Relaxed point defects in InCdAlSnN4 (I-4)

Each is one defect in a periodic cell, named by the atoms that it adds and removes. Nearby atoms may have rearranged, and its site needn't be the most stable one. Unless it was free, the lattice is the bulk crystal's, which may come from another functional.

N in place of one In atom (Al8Cd8In7N33Sn8, charge +4, atomic moments summing to 1.3 μB), loosely relaxed in r2SCAN:
64
Lattice="-9.7322 0 0 0 -9.7322 0 -4.8661 -4.8661 9.5022" pbc="T T T"
In -4.835 -4.859 0.015
In -0.017 -4.876 0.021
Al -7.242 -2.515 0.048
In -4.91 -0.03 -0.001
Al -2.59 -7.212 0.195
N -1.287 -0.889 0.643
N -3.501 -8.526 1.138
N -6.252 -6.074 1.092
N -1.424 -6.125 1.108
N -8.333 -3.644 1.088
N -3.401 -3.567 1.088
N -6.292 -1.271 1.09
N -8.142 -8.285 1.261
Sn -7.279 -9.779 2.399
Cd -9.743 -7.296 2.397
Cd -4.938 -7.266 2.447
Sn -7.296 -4.877 2.404
Sn -2.427 -4.846 2.39
Cd -4.878 -2.453 2.375
Cd -9.595 -2.489 2.46
Sn -2.587 -9.551 2.614
N -10.891 -3.829 3.638
N -3.698 -10.813 3.715
N -8.564 -10.739 3.68
N -6.044 -8.751 3.691
N -10.899 -8.68 3.726
N -8.545 -5.897 3.687
N -3.677 -5.871 3.654
N -6.048 -3.843 3.675
In -7.306 -7.34 4.741
Al -9.735 -4.867 4.746
Al -4.869 -4.87 4.734
In -7.286 -2.437 4.749
Al -9.725 -9.741 4.794
Al -4.882 -9.741 4.786
In -12.18 -7.228 4.806
In -12.093 -2.447 4.753
N -3.834 -8.565 5.822
N -5.866 -6.06 5.821
N -3.803 -3.727 5.82
N -8.727 -3.65 5.818
N -10.748 -10.919 5.866
N -5.893 -10.944 5.878
N -8.706 -8.558 5.859
N -10.759 -6.017 5.856
Cd -7.432 -5.004 6.894
Sn -4.672 -12.1 7.011
Sn -9.732 -12.171 7.141
Cd -7.31 -9.752 7.133
Cd -12.15 -9.716 7.128
Sn -9.764 -7.314 7.103
Sn -4.883 -7.336 7.088
Cd -12.16 -4.849 7.192
N -13.152 -6.482 8.269
N -10.967 -13.177 8.437
N -8.456 -11.186 8.439
N -10.946 -8.351 8.426
N -6.092 -8.324 8.417
N -8.497 -6.256 8.386
N -13.371 -11.169 8.457
N -6.063 -13.509 8.813
Al -7.401 -7.412 9.321
N -5.987 -14.533 9.445
Al -12.091 -12.117 9.494

N in place of one In atom (Al8Cd8In7N33Sn8, charge -2), loosely relaxed in r2SCAN:
64
Lattice="-9.7322 0 0 0 -9.7322 0 -4.8661 -4.8661 9.5022" pbc="T T T"
Al -7.193 -2.432 0.172
N -8.719 -9.968 0.57
N -8.227 -8.644 0.929
N -1.409 -6.096 1.029
N -3.535 -3.723 1.017
N -3.479 -8.433 1.06
N -6.373 -6.173 1.062
N -8.317 -3.609 1.094
N -1.666 -1.448 1.196
N -6.119 -1.283 1.218
Cd -9.75 -7.432 2.183
Sn -2.444 -9.746 2.304
Sn -2.433 -4.869 2.335
Cd -9.766 -2.322 2.278
Cd -4.888 -7.29 2.359
Sn -7.361 -4.909 2.373
Cd -4.733 -2.486 2.45
Sn -7.225 -9.802 2.459
N -10.919 -8.714 3.614
N -8.652 -5.958 3.589
N -3.698 -5.878 3.632
N -6.079 -3.881 3.621
N -10.932 -3.849 3.638
N -8.547 -10.762 3.698
N -3.693 -10.686 3.703
N -6.066 -8.668 3.693
Al -9.759 -9.728 4.725
In -2.473 -7.32 4.718
Al -9.778 -4.89 4.706
Al -4.901 -4.883 4.72
In -2.449 -2.42 4.711
Al -4.886 -9.712 4.772
In -7.362 -7.287 4.763
In -7.296 -2.476 4.757
N -10.768 -10.907 5.81
N -5.906 -10.916 5.804
N -8.774 -8.549 5.831
N -3.902 -8.506 5.825
N -10.81 -6.046 5.817
N -5.96 -6.045 5.762
N -8.73 -3.734 5.784
N -3.891 -3.665 5.779
Sn -9.712 -12.177 7.057
Sn -4.923 -12.203 7.133
Cd -12.224 -9.708 7.065
Cd -7.282 -9.704 7.103
Sn -9.786 -7.285 7.108
Cd -12.274 -4.883 7.101
Sn -4.784 -7.082 7.169
Cd -7.247 -4.878 7.2
N -10.954 -13.197 8.334
N -6.237 -13.08 8.341
N -13.353 -11.152 8.378
N -8.547 -11.097 8.37
N -11.069 -8.265 8.413
N -6.106 -8.262 8.361
N -8.533 -6.307 8.392
N -13.017 -5.734 9.11
Al -12.148 -12.193 9.376
Al -7.328 -12.13 9.441
In -4.87 -9.689 9.435
In -9.72 -14.588 9.487
In -9.833 -9.77 9.466
Al -7.362 -7.348 9.483

N in place of one In atom (Al8Cd8In7N33Sn8, charge +3, atomic moments summing to 0.7 μB), loosely relaxed in r2SCAN:
64
Lattice="-9.7322 0 0 0 -9.7322 0 -4.8661 -4.8661 9.5022" pbc="T T T"
N -1.174 -9.718 0.05
Al -2.581 -7.226 0.196
N -1.299 -0.947 0.725
N -3.513 -8.524 1.143
N -6.244 -6.082 1.071
N -1.414 -6.132 1.104
N -8.322 -3.654 1.057
N -3.395 -3.582 1.088
N -6.282 -1.281 1.083
N -8.141 -8.27 1.264
Sn -7.282 -9.784 2.371
Cd -9.745 -7.297 2.411
Cd -4.939 -7.264 2.445
Sn -7.291 -4.87 2.372
Sn -2.416 -4.852 2.387
Cd -9.595 -2.461 2.382
Cd -4.875 -2.461 2.355
Sn -2.598 -9.557 2.62
N -10.862 -3.823 3.612
N -3.706 -10.821 3.718
N -8.569 -10.737 3.662
N -6.05 -8.76 3.678
N -10.911 -8.679 3.731
N -8.522 -5.896 3.672
N -3.67 -5.873 3.65
N -6.041 -3.854 3.664
Al -9.715 -4.871 4.733
Al -4.863 -4.875 4.733
In -12.074 -2.456 4.735
In -7.291 -2.442 4.721
Al -9.725 -9.737 4.786
Al -4.886 -9.731 4.788
In -7.286 -7.337 4.754
In -12.192 -7.221 4.845
N -8.711 -8.551 5.85
N -3.864 -8.555 5.827
N -5.846 -6.073 5.822
N -10.737 -6.004 5.838
N -8.707 -3.656 5.814
N -3.785 -3.726 5.804
N -10.745 -10.92 5.862
N -5.903 -10.947 5.86
Cd -7.399 -5.012 6.905
Sn -4.651 -12.085 6.975
Sn -9.723 -12.178 7.132
Cd -12.154 -9.681 7.117
Cd -7.306 -9.741 7.123
Sn -9.771 -7.301 7.104
Sn -4.801 -7.255 7.18
Cd -12.212 -4.904 7.248
N -10.961 -13.177 8.418
N -13.37 -11.175 8.446
N -8.433 -11.206 8.427
N -10.939 -8.351 8.433
N -6.101 -8.334 8.393
N -13.299 -6.33 8.433
N -8.487 -6.259 8.392
N -6.079 -13.603 8.911
Al -7.39 -7.424 9.326
Al -12.083 -12.125 9.476
In -9.689 -9.725 9.493
In -4.888 -9.734 9.501
Al -12.175 -7.315 9.473
In -9.781 -4.9 9.496

N in place of one In atom (Al8Cd8In7N33Sn8, charge +1, atomic moments summing to 0.7 μB), loosely relaxed in r2SCAN:
64
Lattice="-9.7322 0 0 0 -9.7322 0 -4.8661 -4.8661 9.5022" pbc="T T T"
In -4.917 -9.732 0.021
In -0.024 -4.885 0.017
In -4.779 -4.846 0.024
Al -7.264 -7.29 0.057
Al -7.224 -2.506 0.058
Al -2.518 -7.294 0.189
N -1.476 -0.827 0.677
N -1.43 -6.11 1.133
N -6.229 -6.036 1.068
N -8.344 -3.628 1.091
N -3.366 -3.529 1.101
N -6.271 -1.28 1.117
N -8.209 -8.396 1.156
N -3.59 -8.448 1.171
Sn -7.323 -9.708 2.346
Cd -9.69 -7.356 2.324
Sn -2.467 -9.617 2.408
Sn -7.299 -4.878 2.39
Sn -2.419 -4.834 2.407
Cd -9.668 -2.401 2.366
Cd -4.852 -2.424 2.4
Cd -4.98 -7.279 2.47
N -3.638 -10.757 3.68
N -8.561 -10.744 3.665
N -6.045 -8.801 3.743
N -10.909 -8.694 3.692
N -8.552 -5.877 3.686
N -3.682 -5.859 3.67
N -10.892 -3.784 3.656
N -6.047 -3.839 3.673
In -7.308 -7.343 4.717
Al -4.866 -4.858 4.75
Al -9.728 -4.849 4.748
In -12.145 -12.151 4.797
In -7.278 -12.145 4.75
Al -4.839 -9.774 4.815
Al -9.734 -9.735 4.765
In -2.447 -7.283 4.761
N -8.709 -8.563 5.849
N -5.881 -6.052 5.813
N -10.757 -6.028 5.826
N -8.713 -3.645 5.836
N -5.841 -11.011 5.933
N -10.738 -10.904 5.873
N -3.839 -8.553 5.861
N -3.837 -3.715 5.864
Cd -7.406 -4.975 6.97
Cd -7.266 -9.735 7.118
Sn -9.764 -7.317 7.102
Sn -4.889 -7.284 7.122
Sn -4.836 -12.302 7.234
Sn -9.706 -12.141 7.158
Cd -12.192 -9.76 7.164
Cd -12.133 -4.831 7.179
N -13.093 -6.49 8.253
N -10.96 -13.143 8.433
N -8.395 -11.183 8.447
N -10.944 -8.366 8.423
N -6.099 -8.301 8.428
N -8.534 -6.265 8.39
N -13.387 -11.193 8.471
N -6.121 -13.461 8.862
N -5.896 -5.016 9.114
Al -7.32 -7.287 9.394

N in place of one In atom (Al8Cd8In7N33Sn8, charge -1, atomic moments summing to 0.7 μB), loosely relaxed in r2SCAN:
64
Lattice="-9.7322 0 0 0 -9.7322 0 -4.8661 -4.8661 9.5022" pbc="T T T"
Al -2.525 -2.479 0.035
Al -7.21 -2.412 0.12
N -8.747 -0.41 0.385
N -8.279 -8.854 0.724
N -3.474 -8.424 1.076
N -6.418 -6.225 1.066
N -1.396 -6.106 1.055
N -3.563 -3.728 1.05
N -8.302 -3.603 1.082
N -1.676 -1.431 1.227
N -6.15 -1.263 1.171
Cd -9.732 -7.453 2.185
Sn -2.446 -9.724 2.331
Cd -9.756 -2.321 2.27
Sn -7.244 -9.778 2.414
Cd -4.888 -7.281 2.357
Sn -7.346 -4.9 2.368
Sn -2.437 -4.87 2.35
Cd -4.755 -2.437 2.456
N -10.906 -8.699 3.633
N -8.624 -5.964 3.593
N -6.069 -3.877 3.635
N -10.927 -3.846 3.639
N -8.537 -10.745 3.676
N -3.699 -10.631 3.747
N -6.074 -8.653 3.695
N -3.7 -5.884 3.651
In -2.435 -12.126 4.699
Al -9.732 -9.716 4.73
In -2.456 -7.301 4.727
Al -9.766 -4.886 4.702
Al -4.876 -4.861 4.736
Al -4.89 -9.649 4.821
In -7.334 -7.265 4.782
In -7.284 -2.446 4.754
N -10.751 -10.893 5.811
N -5.899 -10.881 5.826
N -8.739 -8.538 5.84
N -10.786 -6.049 5.822
N -5.912 -6.001 5.847
N -8.721 -3.715 5.77
N -3.872 -3.643 5.782
N -3.9 -8.414 5.943
Sn -9.684 -12.154 7.057
Sn -4.931 -12.201 7.134
Cd -12.204 -9.73 7.083
Cd -7.289 -9.707 7.134
Sn -9.775 -7.298 7.121
Cd -12.177 -4.798 7.057
Cd -7.3 -4.842 7.218
Sn -4.895 -7.102 7.271
N -10.911 -13.191 8.336
N -6.242 -13.077 8.342
N -13.355 -11.164 8.375
N -8.539 -11.087 8.397
N -11.06 -8.287 8.409
N -8.523 -6.316 8.404
N -6.108 -8.275 8.452
N -13.202 -5.924 8.741
Al -12.17 -12.247 9.345
In -9.695 -14.584 9.495
Al -7.32 -12.129 9.457
In -9.855 -9.789 9.488
In -14.575 -9.727 9.478

Cd in place of one N atom (Al8Cd9In8N31Sn8, charge +3), loosely relaxed in r2SCAN:
64
Lattice="-9.7322 0 0 0 -9.7322 0 -4.8661 -4.8661 9.5022" pbc="T T T"
Al -7.324 -7.314 0.005
In -4.929 -4.863 0.025
In -0.024 -0.01 0.008
Al -2.488 -7.366 0.068
In -9.65 -4.878 0.104
Al -2.449 -2.419 0.053
N -8.356 -8.479 1.093
N -3.564 -8.511 1.1
N -6.325 -6.125 1.106
N -1.452 -6.118 1.073
N -3.476 -3.634 1.084
N -8.299 -3.535 1.087
N -6.285 -1.253 1.097
N -1.446 -1.228 1.13
Sn -7.323 -9.729 2.323
Sn -7.29 -4.787 2.323
Cd -9.793 -2.484 2.341
Sn -2.568 -9.755 2.353
Cd -9.768 -7.318 2.375
Cd -4.884 -7.278 2.374
Sn -2.465 -4.882 2.379
Cd -4.887 -2.448 2.366
N -11.018 -8.727 3.624
N -8.599 -5.808 3.588
N -3.764 -10.754 3.701
N -8.55 -10.718 3.742
N -3.699 -5.89 3.697
N -10.957 -3.851 3.682
N -6.045 -3.877 3.692
N -6.18 -8.71 3.774
Al -10.138 -10.062 4.471
In -7.055 -6.824 4.558
In -2.54 -2.487 4.745
Al -4.888 -9.732 4.805
In -2.464 -7.308 4.784
Al -9.769 -4.87 4.754
Al -4.812 -4.819 4.786
In -7.302 -2.541 4.798
Cd -7.844 -9.254 5.445
N -10.7 -6.13 5.823
N -8.754 -3.707 5.849
N -10.855 -10.977 5.855
N -6.004 -10.864 5.9
N -3.891 -8.542 5.853
N -5.809 -5.936 5.938
N -3.876 -3.653 5.896
Sn -9.787 -12.204 7.131
Sn -9.637 -7.373 7.098
Cd -12.151 -4.908 7.109
Sn -4.897 -12.168 7.187
Cd -12.208 -9.718 7.15
Sn -4.854 -7.293 7.168
Cd -7.339 -4.848 7.195
Cd -7.088 -9.94 7.816
N -11.033 -13.2 8.413
N -13.365 -11.14 8.443
N -10.969 -8.312 8.387
N -13.348 -6.255 8.425
N -8.485 -6.305 8.434
N -6.154 -13.181 8.467
N -8.595 -11.239 8.505
N -6.039 -8.258 8.545
Al -12.15 -7.26 9.468
In -9.785 -4.892 9.452

Cd in place of one N atom (Al8Cd9In8N31Sn8, charge +5), loosely relaxed in r2SCAN:
64
Lattice="-9.7322 0 0 0 -9.7322 0 -4.8661 -4.8661 9.5022" pbc="T T T"
In -9.733 -9.725 0.008
Al -7.31 -7.307 0.012
In -9.694 -4.879 0.041
Al -7.319 -2.418 0.036
In -4.907 -9.613 0.149
Al -2.432 -2.432 0.051
In -4.867 -4.893 0.211
N -8.321 -8.495 1.079
N -3.468 -8.382 1.087
N -6.301 -6.15 1.118
N -1.416 -6.088 1.06
N -8.29 -3.634 1.069
N -3.44 -3.612 1.12
N -6.271 -1.25 1.088
N -1.41 -1.232 1.091
Sn -2.489 -9.711 2.299
Cd -9.74 -7.307 2.323
Cd -9.75 -2.507 2.281
Sn -7.321 -9.738 2.358
Cd -4.865 -7.279 2.428
Sn -7.301 -4.864 2.375
Sn -2.416 -4.883 2.388
Cd -4.883 -2.435 2.383
N -8.514 -10.831 3.627
N -3.687 -10.717 3.638
N -10.935 -8.728 3.618
N -6.096 -8.742 3.696
N -8.566 -5.917 3.653
N -3.652 -5.895 3.685
N -6.035 -3.877 3.659
N -10.903 -3.836 3.671
Al -10.013 -10.125 4.313
In -7.092 -7.119 4.587
Al -4.869 -9.741 4.746
In -2.457 -7.35 4.734
Al -9.706 -4.86 4.713
Al -4.835 -4.87 4.733
In -7.274 -2.488 4.746
In -2.526 -2.484 4.661
N -5.84 -10.986 5.795
N -10.737 -10.938 5.822
N -3.884 -8.541 5.822
N -10.748 -6.064 5.771
N -8.69 -3.735 5.816
N -3.837 -3.689 5.819
N -5.847 -6.009 5.866
Cd -9.464 -9.43 6.868
Sn -9.742 -12.327 7.111
Sn -4.838 -12.22 7.144
Cd -12.342 -9.761 7.122
Sn -4.839 -7.271 7.134
Cd -12.239 -4.84 7.131
Cd -7.248 -4.84 7.14
Cd -6.873 -9.87 7.288
Sn -9.936 -6.809 7.427
N -8.538 -11.087 8.331
N -11.01 -13.211 8.419
N -6.119 -13.166 8.431
N -13.355 -11.17 8.433
N -10.945 -8.352 8.39
N -6.094 -8.261 8.449
N -13.321 -6.28 8.424
N -8.438 -6.144 8.544
Al -7.279 -12.132 9.492

Cd in place of one Al atom (Al7Cd9In8N32Sn8, charge -1), relaxed in r2SCAN:
64
Lattice="-9.7322 0 0 0 -9.7322 0 -4.8661 -4.8661 9.5022" pbc="T T T"
In -9.732 -9.732 0.03
Al -7.3 -7.312 0.013
Al -2.433 -2.421 0.013
N -3.491 -8.464 1.044
N -1.44 -6.095 1.042
N -8.298 -3.633 1.042
N -6.247 -1.266 1.041
N -8.302 -8.495 1.101
N -6.28 -6.109 1.068
N -3.457 -3.621 1.068
N -1.435 -1.234 1.1
Cd -9.718 -7.258 2.329
Cd -9.75 -2.471 2.332
Sn -7.248 -9.765 2.351
Sn -2.49 -9.701 2.351
Cd -4.869 -7.289 2.362
Sn -7.29 -4.852 2.357
Sn -2.448 -4.881 2.358
Cd -4.87 -2.442 2.361
N -8.384 -10.959 3.506
N -11.089 -8.499 3.501
N -8.541 -5.861 3.65
N -10.927 -3.872 3.649
N -3.7 -10.752 3.663
N -6.037 -8.715 3.662
N -3.712 -5.859 3.654
N -6.026 -3.874 3.653
Cd -9.734 -9.726 4.747
In -7.256 -7.253 4.733
Al -9.733 -4.867 4.742
In -2.477 -2.478 4.734
Al -4.868 -9.734 4.759
In -2.482 -7.255 4.764
Al -4.867 -4.865 4.75
In -7.257 -2.477 4.763
N -5.866 -10.927 5.85
N -3.876 -8.536 5.85
N -10.754 -6.035 5.837
N -5.862 -6.024 5.845
N -8.719 -3.693 5.837
N -3.878 -3.703 5.844
N -10.963 -11.082 5.994
N -8.506 -8.373 5.996
Sn -9.767 -12.217 7.149
Sn -4.856 -12.176 7.144
Sn -4.884 -7.287 7.143
Cd -12.179 -4.863 7.131
Cd -7.293 -4.866 7.132
Cd -12.208 -9.716 7.163
Cd -7.266 -9.748 7.16
Sn -9.703 -7.243 7.152
N -6.115 -13.188 8.431
N -8.496 -11.165 8.4
N -10.971 -8.301 8.399
N -13.353 -6.278 8.429
N -11.004 -13.219 8.456
N -13.368 -11.169 8.458
N -6.103 -8.297 8.456
N -8.464 -6.243 8.459
Al -7.312 -12.166 9.489
In -9.733 -9.733 9.469
In -4.868 -9.731 9.501
Al -12.153 -7.3 9.487
In -9.734 -4.865 9.5

Cd in place of one Sn atom (Al8Cd9In8N32Sn7, charge -2), relaxed in r2SCAN:
64
Lattice="-9.7322 0 0 0 -9.7322 0 -4.8661 -4.8661 9.5022" pbc="T T T"
Al -7.295 -7.3 0.003
Al -2.431 -7.298 0.002
Al -7.315 -2.459 0.018
Al -2.414 -2.408 0.015
N -8.319 -8.477 1.088
N -3.445 -8.463 1.096
N -6.289 -6.13 1.095
N -1.412 -6.117 1.086
N -8.352 -3.624 1.115
N -3.43 -3.616 1.087
N -6.3 -1.246 1.085
N -1.384 -1.238 1.111
Cd -4.866 -2.432 2.346
Sn -7.296 -9.732 2.377
Sn -2.436 -9.73 2.37
Cd -9.732 -7.298 2.398
Cd -4.867 -7.297 2.371
Sn -7.295 -4.866 2.372
Sn -2.434 -4.868 2.379
Cd -9.734 -2.43 2.373
N -8.54 -10.782 3.638
N -10.921 -3.815 3.637
N -3.688 -10.753 3.662
N -10.916 -8.734 3.661
N -6.031 -8.72 3.651
N -8.546 -5.864 3.661
N -3.7 -5.879 3.651
N -6.041 -3.844 3.662
Al -9.706 -9.749 4.733
Al -4.864 -9.731 4.746
Al -4.863 -4.867 4.747
Al -9.753 -4.849 4.733
In -7.29 -12.158 4.75
In -12.137 -7.288 4.764
In -7.325 -7.308 4.766
In -2.439 -2.438 4.751
N -8.647 -8.625 5.719
N -10.825 -5.962 5.717
N -10.751 -10.928 5.821
N -5.875 -10.911 5.835
N -3.853 -8.547 5.823
N -5.878 -6.047 5.824
N -8.714 -3.666 5.82
N -3.859 -3.681 5.836
Sn -9.731 -12.164 7.129
Sn -4.867 -12.162 7.126
Cd -12.13 -9.696 7.133
Cd -7.337 -9.691 7.111
Cd -9.739 -7.294 7.126
Sn -4.865 -7.298 7.124
Cd -12.131 -4.901 7.112
Cd -7.333 -4.9 7.131
N -10.982 -13.18 8.426
N -6.117 -13.172 8.416
N -13.344 -11.159 8.416
N -8.479 -11.149 8.425
N -6.103 -8.318 8.429
N -13.359 -6.281 8.43
N -11.069 -8.39 8.53
N -8.394 -6.208 8.526
In -4.87 -14.591 9.5
In -14.591 -9.738 9.498
In -9.742 -9.704 9.484
In -9.718 -4.894 9.483

Cd in place of one Sn atom (Al8Cd9In8N32Sn7, charge -1, atomic moments summing to 0.8 μB), loosely relaxed in r2SCAN:
64
Lattice="-9.7322 0 0 0 -9.7322 0 -4.8661 -4.8661 9.5022" pbc="T T T"
In -4.89 -9.729 0.015
In -4.838 -4.868 0.012
Al -7.318 -2.422 0.035
Al -2.409 -2.45 0.035
N -8.317 -8.472 1.084
N -3.447 -8.472 1.083
N -6.287 -6.12 1.081
N -1.415 -6.123 1.084
N -8.337 -3.63 1.088
N -3.433 -3.627 1.106
N -6.299 -1.238 1.104
N -1.399 -1.233 1.084
Sn -7.302 -9.718 2.392
Sn -2.437 -9.73 2.371
Cd -9.732 -7.298 2.398
Cd -4.867 -7.296 2.365
Sn -7.295 -4.868 2.372
Sn -2.429 -4.881 2.392
Cd -9.732 -2.43 2.357
Cd -4.865 -2.432 2.367
N -8.548 -10.784 3.635
N -10.912 -3.812 3.633
N -3.682 -10.75 3.664
N -10.917 -8.733 3.656
N -6.023 -8.713 3.653
N -8.544 -5.866 3.657
N -3.708 -5.883 3.654
N -6.048 -3.847 3.664
In -7.295 -12.161 4.75
Al -9.707 -9.743 4.729
Al -4.859 -9.73 4.749
Al -9.751 -4.856 4.728
In -2.432 -2.435 4.748
In -12.148 -7.291 4.752
In -7.315 -7.308 4.756
Al -4.869 -4.867 4.751
N -8.647 -8.612 5.726
N -10.83 -5.971 5.72
N -10.748 -10.916 5.827
N -5.878 -10.912 5.828
N -3.844 -8.548 5.835
N -5.888 -6.045 5.837
N -8.716 -3.678 5.826
N -3.856 -3.678 5.828
Sn -9.732 -12.165 7.123
Sn -4.868 -12.163 7.111
Cd -12.117 -9.691 7.129
Cd -7.331 -9.699 7.1
Cd -9.741 -7.289 7.096
Sn -4.866 -7.299 7.126
Cd -12.14 -4.892 7.102
Cd -7.345 -4.905 7.128
N -10.987 -13.176 8.417
N -6.121 -13.187 8.404
N -8.474 -11.154 8.416
N -13.342 -11.142 8.403
N -6.109 -8.321 8.426
N -13.353 -6.28 8.427
N -11.025 -8.365 8.56
N -8.432 -6.23 8.564
In -14.59 -14.587 9.497
Al -12.163 -12.163 9.498
Al -7.297 -12.167 9.499
In -4.87 -9.743 9.497

Cd in place of one In atom (Al8Cd9In7N32Sn8, charge -1), relaxed in r2SCAN:
64
Lattice="-9.7322 0 0 0 -9.7322 0 -4.8661 -4.8661 9.5022" pbc="T T T"
Al -7.284 -7.288 0.008
Al -2.446 -2.447 0.009
N -3.457 -8.472 1.082
N -8.255 -8.421 1.122
N -6.268 -6.096 1.088
N -1.427 -6.105 1.082
N -8.308 -3.623 1.082
N -3.469 -3.634 1.088
N -6.278 -1.256 1.08
N -1.483 -1.308 1.123
Cd -9.731 -7.313 2.349
Cd -9.736 -2.417 2.349
Sn -7.303 -9.723 2.362
Sn -2.433 -9.742 2.362
Cd -4.87 -7.301 2.378
Sn -7.299 -4.867 2.38
Sn -2.435 -4.864 2.381
Cd -4.866 -2.43 2.378
N -8.545 -10.749 3.663
N -3.687 -10.747 3.672
N -10.92 -8.716 3.663
N -6.045 -8.72 3.671
N -8.551 -5.882 3.669
N -3.684 -5.883 3.673
N -10.913 -3.85 3.669
N -6.047 -3.852 3.674
Al -9.731 -9.733 4.739
Al -4.865 -9.734 4.749
In -7.295 -7.301 4.745
Al -9.73 -4.866 4.749
In -2.436 -2.433 4.747
In -7.297 -12.162 4.751
In -2.433 -7.303 4.753
Al -4.865 -4.869 4.759
N -10.748 -10.914 5.824
N -5.881 -10.913 5.826
N -3.855 -8.551 5.824
N -8.719 -8.547 5.823
N -5.883 -6.057 5.834
N -10.747 -6.047 5.828
N -8.719 -3.681 5.827
N -3.852 -3.677 5.833
Sn -9.732 -12.164 7.118
Sn -4.875 -12.167 7.136
Cd -12.17 -9.729 7.114
Cd -7.298 -9.735 7.113
Sn -9.735 -7.301 7.119
Sn -4.857 -7.299 7.138
Cd -12.18 -4.867 7.142
Cd -7.286 -4.864 7.141
N -10.975 -13.174 8.415
N -6.18 -13.118 8.371
N -13.339 -11.143 8.417
N -8.499 -11.132 8.409
N -10.966 -8.334 8.41
N -6.127 -8.324 8.417
N -13.285 -6.346 8.372
N -8.489 -6.291 8.415
Al -7.311 -12.152 9.49
In -9.733 -9.733 9.5
In -4.865 -9.732 9.499
Al -12.151 -7.313 9.49
In -9.73 -4.866 9.501
Cd -4.868 -4.866 9.494

Al in place of one N atom (Al9Cd8In8N31Sn8, charge +2), loosely relaxed in r2SCAN:
64
Lattice="-9.7322 0 0 0 -9.7322 0 -4.8661 -4.8661 9.5022" pbc="T T T"
Al -2.47 -7.267 0.017
Al -7.363 -2.428 0.019
Al -2.463 -2.394 0.026
In -9.735 -4.842 0.052
In -4.952 -4.827 0.061
N -8.397 -8.436 1.037
N -6.292 -1.267 1.045
N -3.508 -8.472 1.057
N -6.335 -6.137 1.113
N -1.438 -6.099 1.095
N -3.465 -3.603 1.089
N -1.404 -1.204 1.082
N -8.356 -3.575 1.17
Sn -7.31 -9.695 2.18
Sn -2.443 -9.684 2.323
Cd -9.739 -7.258 2.397
Cd -4.878 -7.278 2.385
Sn -7.327 -4.878 2.385
Sn -2.452 -4.847 2.378
Cd -9.789 -2.411 2.379
Cd -4.878 -2.404 2.362
N -3.582 -10.793 3.617
N -5.993 -8.889 3.599
N -6.035 -3.866 3.637
N -10.958 -8.666 3.659
N -8.567 -5.854 3.729
N -3.698 -5.86 3.676
N -10.908 -3.84 3.674
N -8.44 -10.522 3.882
Al -9.979 -9.763 4.747
Al -4.637 -9.754 4.685
In -12.164 -7.23 4.781
Al -9.786 -4.869 4.804
Al -4.839 -4.818 4.762
In -7.325 -2.645 4.768
In -2.438 -2.477 4.759
Al -7.131 -9.622 4.884
In -7.279 -7.075 4.913
N -5.948 -10.837 5.715
N -3.839 -8.522 5.818
N -10.815 -10.937 5.868
N -10.775 -6.033 5.894
N -5.824 -5.917 5.917
N -8.768 -3.687 5.883
N -3.892 -3.604 5.852
Sn -4.928 -12.099 7.121
Sn -9.8 -7.502 7.078
Sn -4.863 -7.286 7.126
Cd -12.198 -4.849 7.14
Sn -9.77 -12.147 7.159
Cd -12.198 -9.704 7.168
Cd -7.365 -4.878 7.216
Cd -7.418 -9.56 7.461
N -11.019 -13.159 8.43
N -6.179 -13.119 8.395
N -13.408 -11.111 8.417
N -13.378 -6.263 8.431
N -8.55 -6.348 8.396
N -8.545 -11.108 8.45
N -11.09 -8.337 8.508
N -6.078 -8.245 8.492
In -9.754 -4.89 9.425
In -4.918 -4.831 9.428
Al -12.206 -12.133 9.477

Al in place of one N atom (Al9Cd8In8N31Sn8, charge +4), loosely relaxed in r2SCAN:
64
Lattice="-9.7322 0 0 0 -9.7322 0 -4.8661 -4.8661 9.5022" pbc="T T T"
Al -2.469 -7.27 0.036
In -9.714 -4.85 0.043
In -4.918 -4.849 0.068
Al -2.428 -2.394 0.067
N -8.382 -8.433 1.041
N -3.525 -8.445 1.099
N -6.316 -6.146 1.09
N -1.439 -6.079 1.084
N -8.298 -3.568 1.095
N -3.461 -3.603 1.093
N -6.261 -1.24 1.061
N -1.395 -1.202 1.121
Sn -7.321 -9.689 2.196
Sn -2.489 -9.7 2.332
Sn -7.309 -4.869 2.333
Cd -9.778 -2.487 2.325
Cd -9.766 -7.271 2.359
Cd -4.891 -7.255 2.41
Sn -2.456 -4.855 2.386
Cd -4.874 -2.416 2.366
N -10.955 -8.694 3.64
N -8.598 -5.829 3.65
N -6.02 -3.898 3.622
N -3.68 -10.737 3.651
N -3.68 -5.883 3.698
N -10.939 -3.822 3.687
N -8.443 -10.622 3.823
N -6.185 -8.766 3.782
Al -10.034 -9.952 4.554
In -2.501 -2.459 4.75
Al -4.725 -9.707 4.753
In -12.167 -7.283 4.77
In -7.304 -6.992 4.82
Al -9.782 -4.856 4.761
Al -4.839 -4.846 4.761
In -7.305 -2.712 4.763
Al -7.276 -9.722 4.949
N -6.018 -10.825 5.776
N -10.72 -6.092 5.847
N -10.812 -10.931 5.852
N -3.846 -8.515 5.85
N -5.848 -5.961 5.905
N -8.768 -3.714 5.876
N -3.92 -3.614 5.854
Sn -9.766 -12.158 7.136
Sn -4.85 -7.272 7.148
Cd -12.195 -4.845 7.109
Sn -4.923 -12.113 7.152
Cd -12.178 -9.697 7.152
Sn -9.702 -7.264 7.183
Cd -7.314 -4.832 7.211
Cd -7.364 -9.63 7.557
N -11.024 -13.169 8.395
N -6.161 -13.122 8.435
N -13.383 -11.1 8.4
N -10.965 -8.307 8.416
N -13.344 -6.247 8.418
N -8.557 -11.144 8.456
N -6.068 -8.237 8.499
N -8.47 -6.26 8.467
In -9.755 -14.549 9.468
Al -12.198 -12.142 9.46
Al -12.169 -7.268 9.48
In -4.902 -4.842 9.454
